Relaxed structures from a DFT study of interstitial H near the interface of SiO2 on Si0.5Ge0.5(001) strained to Si

They can include metastable forms and reference structures, such as a clean host or a free molecule. Learned potentials proposed many of the starting structures, and made any amorphous part.

A periodic cell (Ge44H7O69Si89, net moment 1 μB), relaxed in r2SCAN:
209
Lattice="10.8886 0 0 0 10.8886 0 0.5626 0.159 30.5215" pbc="T T T"
O 2.85 8.147 0.12
O 8.378 2.655 0.243
Si 1.676 7.077 0.576
Si 3.916 9.313 0.606
Si 1.289 1.241 0.715
Si 4.376 4.13 0.657
Si 7.48 7.333 0.721
Si 9.116 9.084 0.707
Si 7.276 1.542 0.767
Si 9.446 3.773 0.821
Si 2.773 5.384 1.858
Ge 0.112 8.215 1.935
Ge 5.605 8.214 1.905
Ge 5.707 2.777 2.048
Si 8.294 5.48 1.956
Si 2.789 10.859 1.979
Si 8.268 10.797 2.088
Ge 0.103 2.648 2.172
Ge 4.201 1.357 3.335
Ge 4.192 6.75 3.268
Si 1.521 4.079 3.392
Si 7.015 4.14 3.442
Ge 9.692 6.764 3.392
Si 1.472 9.527 3.394
Si 6.863 9.528 3.45
Ge 9.615 1.242 3.516
Si 2.854 8.145 4.7
Si 2.871 2.734 4.757
Si 8.306 2.73 4.811
Ge 0.142 5.375 4.83
Ge 5.536 5.406 4.778
Si 8.279 8.154 4.753
Ge 5.51 10.861 4.838
Ge 0.129 10.78 4.883
Ge 1.531 1.345 6.178
Ge 6.948 1.359 6.202
Si 9.64 4.023 6.218
Si 4.183 4.055 6.183
Ge 1.548 6.792 6.175
Ge 6.945 6.777 6.175
Si 9.595 9.449 6.207
Si 4.132 9.468 6.175
Ge 5.563 2.74 7.598
Ge 11.023 2.69 7.614
Si 2.851 5.382 7.581
Si 8.26 5.351 7.568
Ge 11.004 8.14 7.586
Ge 5.545 8.156 7.58
Si 2.808 10.805 7.574
Si 8.276 10.813 7.577
Ge 4.16 1.312 8.933
Ge 9.605 6.727 8.947
Ge 9.622 1.277 9.006
Si 1.527 4.037 8.976
Si 6.961 4.032 9.022
Ge 4.169 6.758 9.014
Si 1.473 9.488 8.996
Si 6.944 9.478 8.966
Ge 10.988 5.338 10.336
Si 8.273 8.11 10.337
Ge 5.541 10.82 10.316
Si 8.279 2.65 10.408
Si 2.851 2.683 10.356
Ge 5.576 5.371 10.418
Si 2.792 8.15 10.389
Ge 10.994 10.783 10.452
Si 4.142 9.54 11.714
Ge 6.907 1.242 11.792
Ge 1.545 1.318 11.803
Si 4.182 3.995 11.765
Si 9.654 3.996 11.751
Ge 1.425 6.738 11.767
Ge 6.98 6.764 11.82
Si 9.566 9.398 11.785
Si 2.803 5.334 13.087
Ge 5.515 8.229 13.09
Ge 5.542 2.658 13.197
Ge 11.04 2.704 13.187
Si 8.342 5.303 13.163
Ge 10.884 8.053 13.238
Si 8.18 10.656 13.177
Si 2.894 10.841 13.216
Ge 9.568 1.214 14.404
Ge 4.137 6.771 14.388
Si 6.985 3.977 14.529
Si 1.496 9.429 14.458
Si 1.56 4.058 14.585
Ge 4.218 1.328 14.73
Si 6.845 9.372 14.699
Ge 9.529 6.634 14.762
Si 10.802 10.56 15.634
Ge 5.829 5.676 15.711
Si 2.799 8.107 15.849
Si 8.347 2.59 15.888
Si 7.511 7.402 15.919
Si 3.048 2.95 16.074
Ge 11.105 5.325 16.098
Ge 5.644 10.856 16.186
H 9.497 9.49 16.619
O 0.461 0.344 17.017
Si 10.057 3.498 17.192
Si 4.296 4.675 17.241
O 2.217 2.275 17.344
Si 1.814 6.6 17.341
Si 3.963 9.53 17.26
Si 7.306 1.226 17.482
Si 0.702 1.793 17.706
O 3.083 5.649 17.78
H 2.986 10.448 17.908
Si 8.909 9.523 18.058
O 8.374 0.176 18.191
Ge 7.338 7.806 18.269
H 9.561 3.897 18.527
O 5.083 4.183 18.574
O 6.832 2.23 18.681
O 1.208 7.273 18.704
Si 5.274 8.688 18.956
O 10.171 9.097 19.007
O 0.57 1.449 19.265
Si 6.357 3.61 19.38
O 7.559 4.717 19.463
O 9.789 6.453 19.613
Si 10.829 7.717 19.6
O 5.633 10.093 19.742
Si 8.178 6.195 19.824
O 4.71 7.64 20.089
Si 11.023 1.314 20.792
O 5.846 3.259 20.862
O 9.412 1.173 21.02
O 0.419 8.151 21.087
Si 5.611 10.515 21.302
O 7.965 6.422 21.422
O 0.806 10.84 21.389
O 4.7 0.93 21.497
O 0.636 2.67 21.482
O 3.275 3.096 21.523
Si 4.603 7.743 21.706
O 7.119 10.843 21.748
Si 4.748 2.516 21.787
Si 11.059 9.477 21.998
Si 8.654 0.226 22.105
O 1.613 5.04 22.074
O 3.099 7.334 22.117
O 4.979 9.268 22.135
O 9.451 9.7 22.147
Si 1.842 3.423 22.224
O 5.61 6.72 22.437
Si 7.101 6.21 22.775
Si 2.402 6.142 22.955
O 7.111 4.651 23.227
O 5.244 2.742 23.309
O 0.83 9.231 23.445
O 8.729 0.944 23.543
O 1.756 2.861 23.728
O 3.578 5.311 23.699
O 7.671 7.101 23.998
O 1.452 6.761 24.094
Si 6.296 3.612 24.172
H 2.25 3.278 24.441
Si 0.706 8.101 24.591
O 10.061 7.719 24.819
Si 8.122 1.222 25.004
O 7.261 2.593 24.967
Si 4.008 5.168 25.24
O 5.465 4.479 25.262
Si 8.61 7.269 25.301
O 7.209 10.831 25.445
O 2.86 4.202 25.868
O 4.051 6.618 25.926
O 9.373 1.44 26.003
O 1.334 8.644 25.957
O 8.693 5.838 26.07
O 5.505 8.834 26.231
O 8.049 8.436 26.281
H 2.845 10.637 26.38
Si 6.928 9.591 26.46
O 0.792 2.704 26.655
Si 4.599 7.71 26.985
Si 2.195 9.494 27.028
Si 10.191 2.243 27.135
Si 2.065 3.574 27.13
O 9.382 3.611 27.479
Si 8.969 5.182 27.524
O 3.333 8.485 27.63
O 3.114 2.614 27.888
O 5.251 4.197 27.959
O 6.935 10.216 27.953
O 1.636 4.808 28.066
O 5.47 6.877 28.079
O 10.178 6.038 28.214
O 1.201 10.036 28.183
O 5.396 1.489 28.253
O 10.37 1.2 28.369
O 7.609 5.304 28.382
Si 4.567 2.842 28.551
Si 6.029 5.461 28.642
Si 6.153 0.264 29.008
Si 0.59 5.538 29.051
Si 11.011 10.793 29.116
O 9.898 9.733 29.648
O 1.404 6.735 29.766
H 7.739 7.268 29.812
O 5.079 10.236 29.805
O 7.236 0.936 29.984
O 4.419 3.12 30.139
O 10.938 4.451 30.106
H 2.413 2.223 30.169
O 5.752 5.383 30.243
O 0.817 0.366 30.496

A periodic cell (Ge44H7O69Si89, charge -1), relaxed in r2SCAN:
209
Lattice="10.8886 0 0 0 10.8886 0 0.5626 0.159 30.5215" pbc="T T T"
O 2.873 8.132 0.116
O 8.391 2.637 0.239
Si 4.405 4.129 0.644
Si 1.7 7.062 0.583
Si 3.938 9.295 0.619
Si 1.323 1.216 0.71
Si 7.509 7.322 0.746
Si 9.143 9.077 0.736
Si 7.292 1.521 0.763
Si 9.457 3.754 0.831
Si 2.806 5.375 1.867
Ge 5.629 8.205 1.926
Ge 5.731 2.773 2.047
Si 8.32 5.464 1.976
Ge 0.145 8.205 1.954
Si 2.815 10.846 1.995
Si 8.29 10.793 2.107
Ge 0.118 2.614 2.172
Ge 4.225 1.355 3.348
Ge 4.218 6.742 3.298
Si 1.547 4.058 3.392
Ge 9.725 6.75 3.409
Si 1.498 9.523 3.423
Ge 9.633 1.237 3.549
Si 7.037 4.132 3.463
Si 6.891 9.523 3.47
Si 2.888 8.15 4.733
Si 2.902 2.736 4.776
Si 8.336 2.738 4.845
Ge 0.184 5.365 4.843
Ge 5.573 5.404 4.816
Si 8.324 8.155 4.763
Ge 0.16 10.782 4.919
Ge 5.542 10.865 4.855
Ge 1.567 1.354 6.215
Ge 6.977 1.36 6.228
Si 4.213 4.051 6.22
Ge 1.586 6.785 6.202
Ge 7.001 6.79 6.2
Si 9.624 9.441 6.24
Si 4.168 9.48 6.207
Si 9.683 4.032 6.251
Ge 5.603 2.743 7.641
Si 2.887 5.386 7.621
Si 8.323 5.376 7.603
Ge 0.167 8.143 7.624
Ge 5.599 8.177 7.604
Si 2.859 10.825 7.616
Si 8.298 10.809 7.598
Ge 0.171 2.703 7.66
Ge 4.197 1.333 9.006
Ge 9.643 1.27 9.026
Si 1.563 4.054 9.036
Si 7.012 4.059 9.04
Ge 9.666 6.741 9.017
Ge 4.233 6.772 9.027
Si 1.535 9.499 9.03
Si 6.955 9.52 9.03
Si 2.904 2.727 10.433
Si 8.333 2.686 10.414
Ge 5.629 5.383 10.441
Ge 11.059 5.362 10.435
Si 2.9 8.189 10.413
Si 8.317 8.157 10.372
Ge 5.566 10.858 10.432
Ge 11.045 10.805 10.464
Ge 1.584 1.327 11.835
Si 9.682 3.991 11.802
Si 4.249 4.052 11.846
Ge 1.587 6.771 11.803
Ge 7.024 6.793 11.829
Si 9.613 9.453 11.811
Ge 6.929 1.374 11.853
Si 4.18 9.552 11.851
Si 8.344 5.311 13.149
Ge 11.097 2.709 13.239
Si 2.952 5.408 13.228
Ge 11.014 8.091 13.16
Ge 5.625 8.24 13.181
Si 8.245 10.793 13.162
Si 2.877 10.875 13.323
Ge 5.573 2.775 13.356
Ge 9.61 1.254 14.495
Ge 9.796 6.524 14.521
Si 1.671 4.033 14.611
Ge 4.289 6.861 14.607
Si 1.437 9.45 14.553
Si 7.023 4.165 14.694
Si 6.88 9.601 14.664
Ge 4.185 1.402 14.841
H 8.984 7.535 15.687
Si 8.387 2.709 15.927
Si 2.823 8.206 15.935
Si 10.901 10.714 15.881
Ge 0.328 5.331 16.022
Ge 5.847 5.719 16.097
Si 3.058 3.011 16.21
Ge 5.665 10.925 16.214
Si 7.986 8.573 16.391
O 1.06 0.885 16.576
Si 10.101 3.626 17.216
Si 4.229 4.659 17.35
Si 1.823 6.626 17.333
Si 3.971 9.656 17.34
Si 7.348 1.28 17.444
Si 9.385 9.929 17.506
Si 0.815 2.01 17.715
O 2.309 2.66 17.689
O 3.062 5.699 17.888
Ge 6.809 7.21 17.867
H 3.042 10.623 17.987
O 8.556 0.353 18.082
H 9.654 4.089 18.545
O 1.058 7.266 18.627
O 6.74 2.131 18.697
O 4.984 4.115 18.694
O 9.992 9.09 18.793
Si 5.216 8.563 18.932
O 0.405 1.22 19.073
Si 6.294 3.507 19.405
Si 10.636 7.741 19.433
O 7.541 4.553 19.473
O 9.572 6.504 19.469
Si 7.997 6.113 19.684
O 5.889 9.83 19.773
O 4.578 7.598 20.108
Si 10.96 1.244 20.645
O 5.841 3.158 20.905
O 11.114 8.147 20.931
O 9.367 1.171 21
O 0.667 2.626 21.208
O 4.674 0.811 21.325
O 7.761 6.402 21.286
Si 5.646 10.413 21.263
O 0.742 10.794 21.293
O 3.26 2.981 21.542
Si 4.517 7.714 21.719
Si 4.726 2.371 21.757
O 7.069 10.884 21.843
O 1.6 4.99 21.93
Si 10.977 9.436 21.898
Si 8.626 0.24 22.11
Si 1.786 3.367 22.091
O 3.008 7.331 22.147
O 4.948 9.227 22.138
O 9.391 9.701 22.14
O 5.498 6.677 22.474
Si 7.004 6.145 22.696
Si 2.316 6.078 22.89
O 7.008 4.579 23.143
O 5.224 2.553 23.292
O 0.81 9.136 23.307
O 8.763 0.949 23.552
O 1.525 2.852 23.599
O 3.474 5.236 23.648
O 7.656 6.992 23.917
O 1.304 6.647 24.01
Si 6.236 3.521 24.108
H 2.012 3.241 24.333
Si 0.65 8.046 24.484
O 9.991 7.765 24.753
O 7.243 2.572 24.943
Si 8.11 1.204 24.997
O 5.382 4.386 25.182
Si 3.945 5.11 25.177
Si 8.568 7.227 25.229
O 7.194 10.805 25.42
O 2.792 4.169 25.832
O 1.332 8.593 25.827
O 4.042 6.569 25.851
O 9.337 1.424 26.027
O 8.732 5.818 26.028
O 7.96 8.37 26.212
O 5.441 8.832 26.208
H 2.815 10.582 26.33
Si 6.884 9.562 26.425
O 0.78 2.665 26.666
Si 4.554 7.667 26.927
Si 2.144 9.432 26.944
Si 10.173 2.224 27.148
Si 2.054 3.545 27.126
O 9.38 3.606 27.48
Si 8.984 5.184 27.499
O 3.263 8.41 27.564
O 3.131 2.602 27.87
O 5.281 4.168 27.925
O 6.921 10.182 27.923
O 5.431 6.848 28.027
O 1.637 4.777 28.07
O 1.115 9.969 28.071
O 5.406 1.464 28.25
O 10.196 6.027 28.198
O 7.611 5.337 28.332
O 10.358 1.181 28.381
Si 4.586 2.825 28.535
Si 6.029 5.453 28.605
Si 6.168 0.236 29.001
Si 0.598 5.522 29.054
Si 11.022 10.76 29.087
O 9.915 9.726 29.674
O 1.42 6.712 29.774
H 7.771 7.26 29.835
O 5.098 10.213 29.808
O 7.26 0.908 29.972
O 4.448 3.121 30.119
O 10.932 4.441 30.105
H 2.458 2.251 30.213
O 5.763 5.381 30.207
O 0.935 0.322 30.408

A periodic cell (Ge44H7O69Si89, charge -1), relaxed in r2SCAN:
209
Lattice="10.8886 0 0 0 10.8886 0 0.5626 0.159 30.5215" pbc="T T T"
O 2.861 8.173 0.117
O 8.377 2.685 0.237
Si 4.393 4.15 0.638
Si 1.69 7.1 0.584
Si 3.93 9.332 0.624
Si 1.316 1.251 0.709
Si 9.133 9.11 0.745
Si 7.285 1.559 0.759
Si 9.44 3.795 0.848
Si 7.496 7.362 0.76
Si 2.793 5.405 1.86
Ge 5.612 8.242 1.934
Ge 5.722 2.811 2.048
Si 8.305 5.507 1.995
Ge 0.136 8.246 1.956
Si 2.809 10.889 1.998
Si 8.277 10.833 2.106
Ge 0.099 2.642 2.174
Ge 4.196 6.779 3.301
Ge 4.212 1.404 3.354
Si 1.526 4.098 3.385
Ge 9.708 6.809 3.421
Si 1.484 9.568 3.425
Si 7.018 4.175 3.473
Si 6.868 9.574 3.465
Ge 9.608 1.28 3.558
Si 2.869 8.192 4.734
Si 2.883 2.787 4.773
Ge 0.166 5.408 4.84
Ge 5.55 5.451 4.825
Si 8.297 8.224 4.761
Si 8.315 2.785 4.852
Ge 0.14 10.823 4.922
Ge 5.525 10.911 4.86
Ge 1.548 1.403 6.212
Ge 6.959 1.407 6.24
Si 4.184 4.1 6.224
Ge 1.563 6.829 6.207
Ge 6.973 6.864 6.196
Si 4.147 9.527 6.208
Si 9.662 4.085 6.251
Si 9.596 9.498 6.253
Ge 5.575 2.79 7.64
Si 2.864 5.432 7.634
Si 8.292 5.444 7.583
Ge 5.572 8.238 7.619
Ge 11.014 8.181 7.618
Si 2.832 10.867 7.612
Si 8.281 10.877 7.632
Ge 0.16 2.768 7.654
Ge 4.174 1.371 9.004
Ge 9.626 1.376 9.042
Si 6.982 4.141 9.004
Ge 4.198 6.823 9.043
Ge 9.639 6.778 9.026
Si 1.483 9.544 9.011
Si 6.947 9.563 9.044
Si 1.546 4.098 9.054
Si 2.888 2.761 10.442
Si 8.303 2.822 10.404
Ge 5.61 5.434 10.45
Si 2.822 8.223 10.399
Si 8.295 8.185 10.391
Ge 5.548 10.908 10.437
Ge 11.027 5.394 10.456
Ge 11.014 10.857 10.455
Ge 1.562 1.356 11.841
Ge 6.915 1.486 11.798
Ge 1.534 6.803 11.839
Si 9.593 9.502 11.807
Si 4.13 9.574 11.8
Si 4.232 4.094 11.852
Si 9.658 4.068 11.88
Ge 7.013 6.821 11.871
Ge 5.525 8.252 13.131
Si 8.222 10.911 13.074
Si 2.929 5.434 13.239
Ge 10.943 8.135 13.218
Ge 11.078 2.726 13.26
Si 8.338 5.408 13.288
Si 2.869 10.882 13.31
Ge 5.555 2.802 13.365
Si 6.718 9.807 14.393
Ge 9.608 1.24 14.504
Si 1.654 4.053 14.631
Ge 4.278 6.869 14.635
Si 1.466 9.445 14.56
Si 7.026 4.138 14.745
Ge 4.159 1.399 14.823
Ge 9.714 6.696 14.763
H 7.635 8.764 15.319
Si 10.928 10.699 15.867
Si 8.39 2.652 15.972
Si 2.804 8.167 15.981
Ge 0.323 5.341 16.072
Ge 5.829 5.71 16.11
Si 3.044 2.999 16.222
Ge 5.622 10.913 16.162
Si 8.549 7.915 16.395
O 1.064 0.881 16.572
Si 10.101 3.612 17.236
Si 4.022 9.587 17.346
Si 7.352 1.13 17.414
Si 4.264 4.598 17.365
Si 1.856 6.563 17.415
Si 9.512 9.695 17.454
Si 0.809 1.994 17.719
O 2.304 2.643 17.707
O 3.107 5.632 17.945
Ge 6.962 7.063 17.865
O 8.414 10.855 17.901
H 3.131 10.534 18.077
O 5.097 3.977 18.631
H 9.689 4.048 18.582
O 6.847 1.963 18.734
O 1.116 7.176 18.736
Si 5.372 8.523 18.887
O 10.101 9.051 18.861
O 0.363 1.184 19.053
Si 6.373 3.36 19.403
O 7.626 4.395 19.53
O 9.607 6.439 19.544
Si 10.678 7.668 19.511
Si 8.041 5.971 19.731
O 5.964 9.812 19.746
O 4.742 7.519 20.04
Si 10.951 1.203 20.634
O 5.856 3.053 20.891
O 9.357 1.134 20.986
O 11.123 8.088 21.017
O 0.674 2.579 21.192
Si 5.668 10.367 21.242
O 4.664 0.74 21.313
O 7.796 6.288 21.322
O 0.738 10.756 21.279
O 3.266 2.928 21.524
Si 4.572 7.639 21.647
Si 4.725 2.299 21.75
O 1.609 4.945 21.898
Si 10.979 9.417 21.929
O 7.067 10.856 21.862
O 3.045 7.259 22.017
Si 8.624 0.223 22.119
Si 1.794 3.325 22.073
O 4.972 9.156 22.077
O 9.393 9.687 22.167
O 5.516 6.614 22.458
Si 7.012 6.074 22.72
Si 2.332 6.056 22.827
O 6.996 4.513 23.17
O 5.212 2.49 23.287
O 0.813 9.166 23.349
O 8.762 0.964 23.544
O 1.533 2.821 23.584
O 3.475 5.229 23.624
O 1.331 6.662 23.934
O 7.642 6.944 23.934
Si 6.204 3.462 24.124
H 1.982 3.24 24.326
Si 0.653 8.024 24.478
O 9.994 7.712 24.722
Si 8.12 1.19 25.002
O 7.208 2.527 24.974
O 5.336 4.331 25.179
Si 3.928 5.11 25.159
Si 8.572 7.195 25.232
O 7.237 10.77 25.417
O 2.747 4.215 25.825
O 4.066 6.571 25.821
O 1.314 8.521 25.85
O 9.351 1.436 26.019
O 8.736 5.788 26.032
O 7.98 8.344 26.219
O 5.462 8.828 26.201
H 2.777 10.544 26.278
Si 6.908 9.544 26.433
O 0.781 2.684 26.673
Si 4.568 7.664 26.91
Si 2.132 9.401 26.933
Si 2.054 3.565 27.132
Si 10.178 2.228 27.153
O 9.377 3.6 27.504
Si 8.992 5.179 27.512
O 3.275 8.404 27.548
O 3.152 2.62 27.84
O 5.31 4.173 27.921
O 6.931 10.182 27.926
O 5.442 6.849 28.011
O 1.652 4.775 28.11
O 1.118 9.957 28.066
O 5.414 1.47 28.238
O 10.213 6.033 28.183
O 10.367 1.177 28.374
O 7.628 5.356 28.353
Si 4.601 2.836 28.525
Si 6.042 5.462 28.607
Si 6.177 0.248 28.998
Si 0.603 5.547 29.065
Si 11.036 10.761 29.083
O 9.921 9.744 29.68
O 1.419 6.751 29.767
H 7.759 7.292 29.849
O 5.104 10.237 29.811
O 7.264 0.937 29.964
O 4.451 3.136 30.108
O 10.92 4.494 30.132
H 2.438 2.307 30.221
O 5.755 5.402 30.204
O 0.962 0.338 30.39

A periodic cell (Ge44H7O69Si89, charge +1), relaxed in r2SCAN:
209
Lattice="10.8886 0 0 0 10.8886 0 0.5626 0.159 30.5215" pbc="T T T"
O 2.864 8.142 0.135
O 8.379 2.651 0.249
Si 4.392 4.135 0.621
Si 1.691 7.069 0.584
Si 3.935 9.304 0.621
Si 1.314 1.22 0.701
Si 9.133 9.086 0.738
Si 7.281 1.527 0.756
Si 9.449 3.765 0.834
Si 7.497 7.331 0.752
Si 2.797 5.38 1.867
Ge 5.619 8.212 1.936
Ge 5.716 2.786 2.038
Si 8.31 5.478 1.987
Ge 0.135 8.216 1.956
Si 2.809 10.861 1.998
Si 8.275 10.804 2.111
Ge 0.106 2.616 2.172
Ge 4.203 6.749 3.301
Ge 4.216 1.374 3.35
Si 1.531 4.067 3.391
Ge 9.709 6.774 3.419
Si 1.486 9.537 3.424
Si 7.018 4.143 3.464
Si 6.875 9.535 3.477
Ge 9.618 1.247 3.552
Si 2.873 8.16 4.736
Si 2.887 2.749 4.783
Si 8.319 2.748 4.847
Ge 0.166 5.38 4.844
Ge 5.553 5.418 4.824
Si 8.302 8.173 4.785
Ge 0.142 10.792 4.925
Ge 5.527 10.882 4.862
Ge 1.547 1.367 6.219
Ge 6.959 1.377 6.238
Si 4.191 4.069 6.23
Ge 1.564 6.8 6.206
Ge 6.97 6.807 6.217
Si 4.15 9.496 6.212
Si 9.66 4.051 6.252
Si 9.605 9.465 6.263
Ge 5.581 2.757 7.648
Si 2.864 5.407 7.634
Si 8.296 5.39 7.615
Ge 0.143 8.153 7.631
Ge 5.572 8.198 7.625
Si 2.836 10.838 7.623
Si 8.282 10.845 7.633
Ge 0.159 2.729 7.66
Ge 4.177 1.347 9.01
Ge 9.631 1.326 9.049
Ge 9.647 6.75 9.024
Si 1.501 9.513 9.037
Si 6.941 9.534 9.048
Si 1.546 4.068 9.052
Si 6.98 4.075 9.054
Ge 4.197 6.795 9.05
Si 2.886 2.732 10.445
Si 2.841 8.194 10.44
Si 8.296 8.155 10.384
Ge 5.546 10.881 10.445
Si 8.303 2.723 10.456
Ge 5.594 5.401 10.46
Ge 11.031 5.37 10.451
Ge 11.022 10.832 10.471
Ge 1.535 6.769 11.849
Si 9.591 9.469 11.806
Si 4.145 9.567 11.84
Ge 1.557 1.346 11.855
Ge 6.911 1.386 11.878
Si 9.665 4.028 11.86
Si 4.219 4.06 11.867
Ge 7.001 6.797 11.85
Si 8.325 5.36 13.242
Ge 10.948 8.115 13.209
Ge 5.556 8.225 13.162
Si 8.221 10.782 13.175
Ge 11.076 2.72 13.273
Si 2.904 5.396 13.257
Si 2.859 10.886 13.33
Ge 5.56 2.783 13.376
Ge 9.583 1.25 14.51
Ge 4.263 6.842 14.614
Si 1.459 9.425 14.568
Si 6.861 9.53 14.636
Si 1.602 4.065 14.675
Si 7.02 4.136 14.746
Ge 9.652 6.69 14.698
Ge 4.173 1.397 14.836
Si 11.009 10.806 15.847
Si 8.092 8.01 15.938
Si 8.383 2.664 15.988
Si 2.815 8.162 15.969
Ge 11.137 5.38 16.11
Ge 5.847 5.741 16.114
Si 3.052 3.009 16.249
Ge 5.614 10.876 16.186
H 9.186 9.046 16.386
O 1.154 0.99 16.514
Si 10.089 3.614 17.277
Si 7.292 1.183 17.425
Si 4.258 4.636 17.381
Si 1.838 6.595 17.4
Si 3.976 9.596 17.368
Si 9.658 10.009 17.586
Si 0.843 2.034 17.728
O 2.335 2.686 17.76
O 3.082 5.659 17.92
Ge 6.976 7.204 17.854
O 8.384 10.924 17.954
H 3.052 10.544 18.054
H 9.663 3.991 18.635
O 6.793 2.023 18.727
O 5.047 4.03 18.666
O 1.125 7.247 18.713
O 9.973 8.95 18.752
Si 5.336 8.578 18.916
O 11.209 1.122 18.984
Si 6.34 3.42 19.413
O 7.583 4.473 19.443
O 9.635 6.406 19.5
Si 10.672 7.657 19.498
Si 8.055 6.014 19.706
O 5.932 9.879 19.733
O 4.786 7.533 20.056
Si 10.966 1.227 20.6
O 5.883 3.11 20.91
O 9.381 1.186 20.98
O 0.743 2.617 21.04
O 11.086 8.144 20.973
Si 5.665 10.423 21.247
O 0.749 10.779 21.238
O 4.667 0.798 21.316
O 7.782 6.327 21.278
O 3.295 2.995 21.511
Si 4.593 7.673 21.671
Si 4.741 2.354 21.766
O 7.081 10.91 21.82
O 1.613 4.989 21.857
Si 10.977 9.457 21.922
Si 1.801 3.369 22.01
O 3.063 7.286 22.007
Si 8.63 0.279 22.118
O 4.981 9.2 22.07
O 9.396 9.74 22.147
O 5.544 6.661 22.482
Si 7.039 6.105 22.717
Si 2.341 6.08 22.814
O 7.019 4.544 23.159
O 5.228 2.531 23.297
O 0.823 9.185 23.319
O 8.751 1.005 23.543
O 1.467 2.825 23.49
O 3.474 5.24 23.607
O 1.335 6.69 23.91
O 7.719 6.97 23.898
Si 6.225 3.504 24.133
H 1.898 3.209 24.262
Si 0.683 8.057 24.473
O 10.032 7.756 24.759
Si 8.108 1.208 25.01
O 7.219 2.562 24.985
O 5.351 4.385 25.17
Si 3.917 5.118 25.15
Si 8.605 7.218 25.232
O 7.215 10.787 25.402
O 2.751 4.19 25.795
O 4.027 6.577 25.822
O 1.387 8.575 25.81
O 9.341 1.421 26.029
O 8.752 5.807 26.028
O 7.979 8.361 26.198
O 5.456 8.818 26.184
Si 6.895 9.549 26.414
H 2.816 10.594 26.351
O 0.78 2.665 26.648
Si 4.561 7.661 26.906
Si 2.161 9.427 26.949
Si 10.18 2.221 27.149
Si 2.052 3.55 27.106
O 9.388 3.6 27.493
Si 8.994 5.178 27.504
O 3.286 8.413 27.568
O 3.144 2.61 27.831
O 5.306 4.154 27.915
O 6.92 10.175 27.913
O 5.438 6.833 27.998
O 1.641 4.764 28.078
O 1.106 9.937 28.068
O 10.205 6.027 28.201
O 5.403 1.454 28.251
O 7.624 5.342 28.339
O 10.375 1.178 28.38
Si 4.589 2.823 28.517
Si 6.038 5.448 28.59
Si 6.171 0.229 28.993
Si 0.604 5.521 29.054
Si 11.029 10.749 29.08
O 9.91 9.734 29.683
O 1.426 6.713 29.776
H 7.755 7.262 29.844
O 5.108 10.209 29.817
O 7.261 0.904 29.97
O 4.433 3.126 30.104
O 10.933 4.455 30.123
H 2.442 2.272 30.213
O 5.755 5.386 30.194
O 0.951 0.305 30.402
